Relaxed structures from a DFT study of Ir (Fm-3m); in biaxial tension in (110)

They can include metastable forms, forms that only their symmetry keeps from distorting, and reference structures, such as a clean host or a free molecule. Many lattices were held, and may come from another functional.

The crystal (Ir), relaxed in r2SCAN with its biaxial tensile strain held at 0.8% and its other strains free:
{"group": "Immm", "cell": {"a": 2.706, "b": 2.739, "c": 3.874}, "sites": [["Ir", "2a", 0, 0, 0]]}

The crystal (Ir), relaxed in r2SCAN with its biaxial tensile strain held at 2% and its other strains free:
{"group": "Immm", "cell": {"a": 2.69, "b": 2.772, "c": 3.92}, "sites": [["Ir", "2a", 0, 0, 0]]}

The crystal (Ir), relaxed in r2SCAN with its biaxial tensile strain held at 4% and its other strains free:
{"group": "Immm", "cell": {"a": 2.666, "b": 2.826, "c": 3.997}, "sites": [["Ir", "2a", 0, 0, 0]]}

The crystal (Ir), relaxed in r2SCAN with its biaxial tensile strain held at 6% and its other strains free:
{"group": "Immm", "cell": {"a": 2.646, "b": 2.881, "c": 4.074}, "sites": [["Ir", "2a", 0, 0, 0]]}

The crystal (Ir), relaxed in r2SCAN with its biaxial tensile strain held at 8% and its other strains free:
{"group": "Immm", "cell": {"a": 2.626, "b": 2.935, "c": 4.151}, "sites": [["Ir", "2a", 0, 0, 0]]}

The crystal (Ir), relaxed in r2SCAN with its biaxial tensile strain held at 10% and its other strains free:
{"group": "Immm", "cell": {"a": 2.608, "b": 2.99, "c": 4.228}, "sites": [["Ir", "2a", 0, 0, 0]]}

The crystal (Ir), relaxed in r2SCAN with its biaxial tensile strain held at 12% and its other strains free:
{"group": "Immm", "cell": {"a": 2.589, "b": 3.044, "c": 4.305}, "sites": [["Ir", "2a", 0, 0, 0]]}

The crystal (Ir), relaxed in r2SCAN with its biaxial tensile strain held at 16% and its other strains free:
{"group": "Immm", "cell": {"a": 2.54, "b": 3.153, "c": 4.458}, "sites": [["Ir", "2a", 0, 0, 0]]}

The crystal (Ir), relaxed in r2SCAN with its biaxial tensile strain held at 18% and its other strains free:
{"group": "Immm", "cell": {"a": 2.512, "b": 3.207, "c": 4.535}, "sites": [["Ir", "2a", 0, 0, 0]]}

The crystal (Ir), relaxed in r2SCAN with its biaxial tensile strain held at 14% and its other strains free:
{"group": "Immm", "cell": {"a": 2.567, "b": 3.098, "c": 4.382}, "sites": [["Ir", "2a", 0, 0, 0]]}

The crystal (Ir), relaxed in PBEsol with its biaxial tensile strain held at 0.8% and its other strains free:
{"group": "Immm", "cell": {"a": 2.696, "b": 2.73, "c": 3.86}, "sites": [["Ir", "2a", 0, 0, 0]]}

The crystal (Ir), relaxed in PBEsol with its biaxial tensile strain held at 2% and its other strains free:
{"group": "Immm", "cell": {"a": 2.68, "b": 2.762, "c": 3.906}, "sites": [["Ir", "2a", 0, 0, 0]]}

The crystal (Ir), relaxed in PBEsol with its biaxial tensile strain held at 4% and its other strains free:
{"group": "Immm", "cell": {"a": 2.656, "b": 2.816, "c": 3.983}, "sites": [["Ir", "2a", 0, 0, 0]]}

The crystal (Ir), relaxed in PBEsol with its biaxial tensile strain held at 6% and its other strains free:
{"group": "Immm", "cell": {"a": 2.636, "b": 2.87, "c": 4.059}, "sites": [["Ir", "2a", 0, 0, 0]]}

The crystal (Ir), relaxed in PBEsol with its biaxial tensile strain held at 8% and its other strains free:
{"group": "Immm", "cell": {"a": 2.617, "b": 2.925, "c": 4.136}, "sites": [["Ir", "2a", 0, 0, 0]]}

The crystal (Ir), relaxed in PBEsol with its biaxial tensile strain held at 10% and its other strains free:
{"group": "Immm", "cell": {"a": 2.599, "b": 2.979, "c": 4.213}, "sites": [["Ir", "2a", 0, 0, 0]]}

The crystal (Ir), relaxed in PBEsol with its biaxial tensile strain held at 12% and its other strains free:
{"group": "Immm", "cell": {"a": 2.58, "b": 3.033, "c": 4.289}, "sites": [["Ir", "2a", 0, 0, 0]]}

The crystal (Ir), relaxed in PBEsol with its biaxial tensile strain held at 16% and its other strains free:
{"group": "Immm", "cell": {"a": 2.535, "b": 3.141, "c": 4.442}, "sites": [["Ir", "2a", 0, 0, 0]]}

The crystal (Ir), relaxed in PBEsol with its biaxial tensile strain held at 18% and its other strains free:
{"group": "Immm", "cell": {"a": 2.509, "b": 3.195, "c": 4.519}, "sites": [["Ir", "2a", 0, 0, 0]]}

The crystal (Ir), relaxed in PBEsol with its biaxial tensile strain held at 14% and its other strains free:
{"group": "Immm", "cell": {"a": 2.558, "b": 3.087, "c": 4.366}, "sites": [["Ir", "2a", 0, 0, 0]]}

The crystal (Ir), relaxed in RPBE with its biaxial tensile strain held at 0.8% and its other strains free:
{"group": "Immm", "cell": {"a": 2.735, "b": 2.769, "c": 3.916}, "sites": [["Ir", "2a", 0, 0, 0]]}

The crystal (Ir), relaxed in RPBE with its biaxial tensile strain held at 2% and its other strains free:
{"group": "Immm", "cell": {"a": 2.72, "b": 2.802, "c": 3.963}, "sites": [["Ir", "2a", 0, 0, 0]]}

The crystal (Ir), relaxed in RPBE with its biaxial tensile strain held at 4% and its other strains free:
{"group": "Immm", "cell": {"a": 2.696, "b": 2.857, "c": 4.041}, "sites": [["Ir", "2a", 0, 0, 0]]}

The crystal (Ir), relaxed in RPBE with its biaxial tensile strain held at 6% and its other strains free:
{"group": "Immm", "cell": {"a": 2.676, "b": 2.912, "c": 4.119}, "sites": [["Ir", "2a", 0, 0, 0]]}

The crystal (Ir), relaxed in RPBE with its biaxial tensile strain held at 8% and its other strains free:
{"group": "Immm", "cell": {"a": 2.658, "b": 2.967, "c": 4.196}, "sites": [["Ir", "2a", 0, 0, 0]]}

The crystal (Ir), relaxed in RPBE with its biaxial tensile strain held at 10% and its other strains free:
{"group": "Immm", "cell": {"a": 2.64, "b": 3.022, "c": 4.274}, "sites": [["Ir", "2a", 0, 0, 0]]}

The crystal (Ir), relaxed in RPBE with its biaxial tensile strain held at 12% and its other strains free:
{"group": "Immm", "cell": {"a": 2.621, "b": 3.077, "c": 4.352}, "sites": [["Ir", "2a", 0, 0, 0]]}

The crystal (Ir), relaxed in RPBE with its biaxial tensile strain held at 16% and its other strains free:
{"group": "Immm", "cell": {"a": 2.576, "b": 3.187, "c": 4.507}, "sites": [["Ir", "2a", 0, 0, 0]]}

The crystal (Ir), relaxed in RPBE with its biaxial tensile strain held at 18% and its other strains free:
{"group": "Immm", "cell": {"a": 2.549, "b": 3.242, "c": 4.585}, "sites": [["Ir", "2a", 0, 0, 0]]}

The crystal (Ir), relaxed in RPBE with its biaxial tensile strain held at 14% and its other strains free:
{"group": "Immm", "cell": {"a": 2.6, "b": 3.132, "c": 4.429}, "sites": [["Ir", "2a", 0, 0, 0]]}
